Trigonal Mg4AsPS from first principles

Mg4AsPS was built from Mg4P2S (P-6m2; itself a randomly generated crystal) by making a 1 + 1 superlattice of P and As (0001) planes (on the ordered crystal's own axes).

We optimised the atoms and lattice with plane-wave PBEsol in VASP, keeping the symmetry. We then ran G0W0@PBE (VASP) on the result. For comparison we relaxed it with the machine-learned potential MACE-MPA-0+D3(BJ).

Computing times, on virtual CPUs of a shared server
Method | k-points | One run
PBEsol (VASP) | 7×7×2 | not given
GLLB-SC (GPAW) | 7×7×2 | 62 s on 2 CPUs
HSE06 (VASP) | 4×4×1 | not given
G0W0@PBE (VASP) | 3×3×1 | not given
MACE-MPA-0+D3(BJ) | n/a | under 1 s on 1 CPU
One run is the wall time to compute the 7-atom cell from scratch, at fixed geometry with those k-points, plus any analysis of its bands, orbitals and charges, which differs between methods.

A machine-learned potential finds that this structure, once disturbed, distorts and gains at least 160 meV per atom. The G0W0@PBE gap is rough, as its k-mesh is coarse. The formation energy's elemental references include orthorhombic P and the S8 molecule.

data_Mg4AsPS
_symmetry_space_group_name_H-M 'P3m1'
_symmetry_Int_Tables_number 156
_cell_length_a 4.393
_cell_length_b 4.393
_cell_length_c 10.529
_cell_angle_alpha 90
_cell_angle_beta 90
_cell_angle_gamma 120
loop_
_atom_site_label
_atom_site_fract_x
_atom_site_fract_y
_atom_site_fract_z
Mg1 0 0 0.9949
Mg2 0.3333 0.6667 0.2596
Mg3 0 0 0.5078
Mg4 0.3333 0.6667 0.7411
As1 0 0 0.2263
P1 0 0 0.7693
S1 0.3333 0.6667 0.501

Method | Band gap (eV) | Formation energy (eV/atom) | Volume per atom (Å³) | Harmonic-mean electron mass (m_e)
PBEsol | 0.58 | −0.649 | 25.14 | 0.157
G0W0@PBE | 1.35 | n/a | n/a | n/a
MACE-MPA-0+D3(BJ) | n/a | −0.675 | 24.50 | n/a

In PBEsol the gap is nearly direct; the valence edge is mainly As p. GLLB-SC in the program GPAW disagrees on the band gap, giving 2.03 eV.

At 0 K, PBEsol finds it unstable against strain.